Relaxed structures: Mg2CuGaSe4

Hydrostatic pressure was applied to Mg2CuGaSe4. The atoms and the lattice relaxed at each pressure.

Mg2CuGaSe4 (I-4), relaxed in PBEsol (GPAW):
{"group": "I-4", "cell": {"a": 5.774, "c": 11.449}, "sites": [["Cu", "2b", 0, 0, 0.5], ["Ga", "2d", 0, 0.5, 0.75], ["Mg", "2a", 0, 0, 0], ["Mg", "2c", 0, 0.5, 0.25], ["Se", "8g", 0.2274, 0.249, 0.6231]]}

Mg2CuGaSe4 (I-4), relaxed in r2SCAN (VASP):
{"group": "I-4", "cell": {"a": 5.775, "c": 11.496}, "sites": [["Cu", "2a", 0, 0, 0], ["Ga", "2c", 0, 0.5, 0.25], ["Mg", "2b", 0, 0, 0.5], ["Mg", "2d", 0, 0.5, 0.75], ["Se", "8g", 0.2291, 0.2516, 0.1244]]}

Mg2CuGaSe4 (I-4), relaxed in MS-B86bl (VASP):
{"group": "I-4", "cell": {"a": 5.825, "c": 11.594}, "sites": [["Cu", "2a", 0, 0, 0], ["Ga", "2c", 0, 0.5, 0.25], ["Mg", "2b", 0, 0, 0.5], ["Mg", "2d", 0, 0.5, 0.75], ["Se", "8g", 0.2272, 0.2507, 0.124]]}

Mg2CuGaSe4 (I-4), relaxed in r2SCAN+D3(BJ) (GPAW):
{"group": "I-4", "cell": {"a": 5.752, "c": 11.449}, "sites": [["Cu", "2a", 0, 0, 0], ["Ga", "2c", 0, 0.5, 0.25], ["Mg", "2b", 0, 0, 0.5], ["Mg", "2d", 0, 0.5, 0.75], ["Se", "8g", 0.2294, 0.2514, 0.1243]]}

Mg2CuGaSe4 (I-4), at 2 GPa, relaxed in HSE06 (VASP):
{"group": "I-4", "cell": {"a": 5.723, "c": 11.426}, "sites": [["Cu", "2a", 0, 0, 0], ["Ga", "2c", 0, 0.5, 0.25], ["Mg", "2b", 0, 0, 0.5], ["Mg", "2d", 0, 0.5, 0.75], ["Se", "8g", 0.2307, 0.2528, 0.125]]}

Mg2CuGaSe4 (I-4), at 2 GPa, relaxed in PBEsol (GPAW):
{"group": "I-4", "cell": {"a": 5.715, "c": 11.322}, "sites": [["Cu", "2a", 0, 0, 0], ["Ga", "2c", 0, 0.5, 0.25], ["Mg", "2b", 0, 0, 0.5], ["Mg", "2d", 0, 0.5, 0.75], ["Se", "8g", 0.2283, 0.7514, 0.123]]}

Mg2CuGaSe4 (I-4), at 2 GPa, relaxed in r2SCAN (VASP):
{"group": "I-4", "cell": {"a": 5.716, "c": 11.369}, "sites": [["Cu", "2a", 0, 0, 0], ["Ga", "2c", 0, 0.5, 0.25], ["Mg", "2b", 0, 0, 0.5], ["Mg", "2d", 0, 0.5, 0.75], ["Se", "8g", 0.2296, 0.251, 0.1242]]}

Mg2CuGaSe4 (I-4), at 2 GPa, relaxed in MS-B86bl (VASP):
{"group": "I-4", "cell": {"a": 5.755, "c": 11.466}, "sites": [["Cu", "2a", 0, 0, 0], ["Ga", "2c", 0, 0.5, 0.25], ["Mg", "2b", 0, 0, 0.5], ["Mg", "2d", 0, 0.5, 0.75], ["Se", "8g", 0.2276, 0.2501, 0.1238]]}

Mg2CuGaSe4 (I-4), at 4 GPa, relaxed in HSE06 (VASP):
{"group": "I-4", "cell": {"a": 5.668, "c": 11.311}, "sites": [["Cu", "2a", 0, 0, 0], ["Ga", "2c", 0, 0.5, 0.25], ["Mg", "2b", 0, 0, 0.5], ["Mg", "2d", 0, 0.5, 0.75], ["Se", "8g", 0.2311, 0.2522, 0.1247]]}

Mg2CuGaSe4 (I-4), at 4 GPa, relaxed in PBEsol (GPAW):
{"group": "I-4", "cell": {"a": 5.663, "c": 11.209}, "sites": [["Cu", "2b", 0, 0, 0.5], ["Ga", "2d", 0, 0.5, 0.75], ["Mg", "2a", 0, 0, 0], ["Mg", "2c", 0, 0.5, 0.25], ["Se", "8g", 0.229, 0.2482, 0.6228]]}

Mg2CuGaSe4 (I-4), at 4 GPa, relaxed in r2SCAN (VASP):
{"group": "I-4", "cell": {"a": 5.664, "c": 11.258}, "sites": [["Cu", "2a", 0, 0, 0], ["Ga", "2c", 0, 0.5, 0.25], ["Mg", "2b", 0, 0, 0.5], ["Mg", "2d", 0, 0.5, 0.75], ["Se", "8g", 0.23, 0.2506, 0.124]]}

Mg2CuGaSe4 (I-4), at 4 GPa, relaxed in MS-B86bl (VASP):
{"group": "I-4", "cell": {"a": 5.696, "c": 11.348}, "sites": [["Cu", "2a", 0, 0, 0], ["Ga", "2c", 0, 0.5, 0.25], ["Mg", "2b", 0, 0, 0.5], ["Mg", "2d", 0, 0.5, 0.75], ["Se", "8g", 0.228, 0.2496, 0.1236]]}

Mg2CuGaSe4 (I-4), at 6 GPa, relaxed in HSE06 (VASP):
{"group": "I-4", "cell": {"a": 5.621, "c": 11.211}, "sites": [["Cu", "2a", 0, 0, 0], ["Ga", "2c", 0, 0.5, 0.25], ["Mg", "2b", 0, 0, 0.5], ["Mg", "2d", 0, 0.5, 0.75], ["Se", "8g", 0.2314, 0.2516, 0.1245]]}

Mg2CuGaSe4 (I-4), at 6 GPa, relaxed in PBEsol (GPAW):
{"group": "I-4", "cell": {"a": 5.618, "c": 11.108}, "sites": [["Cu", "2b", 0, 0, 0.5], ["Ga", "2d", 0, 0.5, 0.75], ["Mg", "2a", 0, 0, 0], ["Mg", "2c", 0, 0.5, 0.25], ["Se", "8g", 0.2298, 0.2479, 0.6227]]}

Mg2CuGaSe4 (I-4), at 6 GPa, relaxed in r2SCAN (VASP):
{"group": "I-4", "cell": {"a": 5.619, "c": 11.158}, "sites": [["Cu", "2a", 0, 0, 0], ["Ga", "2c", 0, 0.5, 0.25], ["Mg", "2b", 0, 0, 0.5], ["Mg", "2d", 0, 0.5, 0.75], ["Se", "8g", 0.2305, 0.2502, 0.1238]]}

Mg2CuGaSe4 (I-4), at 6 GPa, relaxed in MS-B86bl (VASP):
{"group": "I-4", "cell": {"a": 5.648, "c": 11.246}, "sites": [["Cu", "2a", 0, 0, 0], ["Ga", "2c", 0, 0.5, 0.25], ["Mg", "2b", 0, 0, 0.5], ["Mg", "2d", 0, 0.5, 0.75], ["Se", "8g", 0.2283, 0.2493, 0.1235]]}

Mg2CuGaSe4 (I-4), at 6 GPa, relaxed in r2SCAN+D3(BJ) (GPAW):
{"group": "I-4", "cell": {"a": 5.601, "c": 11.126}, "sites": [["Cu", "2a", 0, 0, 0], ["Ga", "2c", 0, 0.5, 0.25], ["Mg", "2b", 0, 0, 0.5], ["Mg", "2d", 0, 0.5, 0.75], ["Se", "8g", 0.231, 0.2499, 0.1237]]}
